Relaxed point defects in LaFe4Co5Si4 (I4/mcm)

Each is one defect in a periodic cell, named by the atoms that it adds and removes. Nearby atoms may have rearranged, and its site needn't be the most stable one. Unless it was free, the lattice is the bulk crystal's, which may come from another functional.

One interstitial H atom (Co20Fe16HLa4Si16), relaxed in r2SCAN with the lattice free:
57
Lattice="0 0 -11.6325 3.9159 -3.8899 17.4487 -0.0031 -15.5627 34.8975" pbc="T T T"
Fe 0.502 -1.529 -5.836
Si 1.296 -2.567 -1.466
Si 1.295 -2.567 1.427
Co 0.949 -4.849 2.068
Co 0.949 -2.892 3.709
Si 1.3 -5.169 4.347
Fe 2.317 -3.332 5.797
Si 1.298 -5.173 7.248
Co 0.951 -2.893 7.885
La 3.894 -3.877 8.706
Co 0.952 -4.849 9.526
Si 2.574 -6.455 10.166
Fe 1.536 -8.296 11.613
Fe 0.506 -6.207 11.613
Fe 2.32 -4.412 11.614
Si 2.574 -6.454 13.06
La 3.894 -3.877 14.519
Co 0.954 -10.686 15.344
Co 2.919 -6.783 15.343
Si 2.586 -9.078 15.98
Fe 0.524 -9.359 17.442
Co 3.892 -7.759 17.43
Fe 1.567 -7.214 17.44
Fe 3.364 -5.412 17.429
Si 2.582 -9.075 18.88
Co 0.954 -10.686 19.515
Co 2.918 -6.783 19.517
Co 0.949 -12.644 21.159
Co 2.914 -8.741 21.161
Si 1.282 -10.348 21.796
Fe 0.504 -14.015 23.245
Co 3.892 -7.761 23.246
Fe 2.301 -12.213 23.256
Fe 3.344 -10.068 23.258
Si 1.286 -10.352 24.696
Co 0.95 -12.643 25.333
Co 2.914 -8.74 25.332
La 3.892 -11.658 26.162
Si 1.295 -12.972 27.615
Fe 1.548 -15.014 29.063
Fe 3.363 -13.219 29.061
Fe 2.332 -11.131 29.061
Si 1.294 -12.973 30.509
Co 2.919 -14.578 31.149
La 3.892 -11.658 31.949
Co 2.919 -16.535 32.791
Si 2.568 -14.257 33.428
H 3.892 -11.658 34.463
Fe 1.551 -16.095 34.879
Co 3.892 -15.556 34.879
Si 2.57 -14.253 36.329
Co 2.917 -16.534 36.966
Co 2.916 -14.577 38.607
Si 2.573 -16.86 39.248
Co 3.892 -15.557 40.694
Si 2.573 -16.86 42.141
Fe 3.366 -17.898 46.511
